Relaxed structures: Fm-3m GeTe(111) on P63/mmc Li3P(0001)

2 cells of GeTe(111) on 2 of Li3P(0001), with [10-1] along [11-20]; the film is strained by +0.4% and +0.4% in the plane and −0.3% along its normal. The learned potential PET-MAD placed the film on the substrate, for up to three pairs of terminations. DFT then relaxed up to 6 Å on each side of the interface, with the rest of the substrate held and the rest of the film rigid, and the same atoms of each slab alone.

The interface (14 Ge, 36 Li, 12 P and 14 Te atoms), relaxed in r2SCAN+rVV10:
76
Lattice="4.221 0 0 0 7.3111 0 0 0 60.48" pbc="T T F"
Li 2.112 1.22 7.437
Li 0.001 4.876 7.437
P 4.22 2.437 8.571
P 2.11 6.093 8.571
Li 0 0 8.684
Li 2.11 3.655 8.684
Li 2.109 1.218 9.86
Li 4.219 4.874 9.86
Li 4.219 2.437 11.096
Li 2.108 6.093 11.096
Li 0 0 12.334
P 2.111 1.219 12.334
Li 2.111 3.656 12.334
P 0 4.874 12.334
Li 0 2.437 13.585
Li 2.111 6.093 13.585
Li 2.111 1.219 14.85
Li 0 4.874 14.85
Li 0 0 16.101
P 0 2.437 16.101
Li 2.111 3.656 16.101
P 2.111 6.093 16.101
Li 2.111 1.219 17.352
Li 0 4.874 17.352
Li 0 2.437 18.616
Li 2.111 6.093 18.616
Li 0 0 19.868
P 2.111 1.219 19.868
Li 2.111 3.656 19.868
P 0 4.874 19.868
Li 0 2.437 21.119
Li 2.111 6.093 21.119
Li 2.111 1.219 22.383
Li 0 4.874 22.383
Li 4.218 0.015 23.624
P 0.002 2.448 23.64
Li 2.108 3.654 23.624
P 2.101 6.092 23.637
Li 4.206 4.869 24.796
Li 2.125 1.255 24.876
Li 2.101 6.078 26.197
Li 4.219 2.519 26.256
Li 0.065 0.055 27.016
P 2.175 1.214 27.337
P 4.138 4.958 27.266
Li 2.123 3.607 27.692
Li 2.491 6.632 28.925
Li 0.153 1.681 29.028
Ge 0.438 4.526 29.544
Te 0.528 6.861 30.957
Te 2.763 3.116 31.098
Ge 2.736 5.622 32.718
Ge 0.507 2.088 32.815
Te 0.632 4.415 34.441
Te 2.783 0.721 34.466
Ge 2.747 3.213 36.155
Ge 0.636 6.869 36.155
Te 0.636 1.995 37.867
Te 2.747 5.65 37.867
Ge 2.747 0.776 39.578
Ge 0.636 4.432 39.578
Te 2.747 3.213 41.289
Te 0.636 6.869 41.289
Ge 0.636 1.995 43.001
Ge 2.747 5.65 43.001
Te 2.747 0.776 44.712
Te 0.636 4.432 44.712
Ge 2.747 3.213 46.424
Ge 0.636 6.869 46.424
Te 0.639 2.053 48.098
Te 2.749 5.664 48.183
Ge 0.631 4.362 49.646
Ge 2.75 0.743 50.168
Te 2.755 3.243 51.718
Te 0.641 6.949 51.696
Ge 0.64 2.006 53.087

The strained slab of Fm-3m GeTe(111) alone (14 Ge and 14 Te atoms), relaxed in r2SCAN+rVV10:
28
Lattice="4.221 0 0 0 7.3111 0 0 0 38.4" pbc="T T F"
Ge 0.614 4.455 7.559
Te 2.725 3.186 8.886
Te 0.613 6.827 8.87
Ge 2.724 5.706 10.417
Ge 0.609 2.055 10.886
Te 2.722 0.751 12.354
Te 0.611 4.415 12.379
Ge 2.72 3.234 14.07
Ge 0.61 6.89 14.07
Te 0.61 2.015 15.781
Te 2.72 5.671 15.781
Ge 2.72 0.797 17.492
Ge 0.61 4.453 17.492
Te 2.72 3.234 19.204
Te 0.61 6.89 19.204
Ge 0.61 2.015 20.916
Ge 2.72 5.671 20.916
Te 2.72 0.797 22.627
Te 0.61 4.453 22.627
Ge 2.72 3.234 24.338
Ge 0.61 6.89 24.338
Te 0.613 2.074 26.012
Te 2.722 5.685 26.098
Ge 0.604 4.383 27.56
Ge 2.723 0.764 28.083
Te 2.728 3.264 29.633
Te 0.614 6.97 29.61
Ge 0.613 2.027 31.002
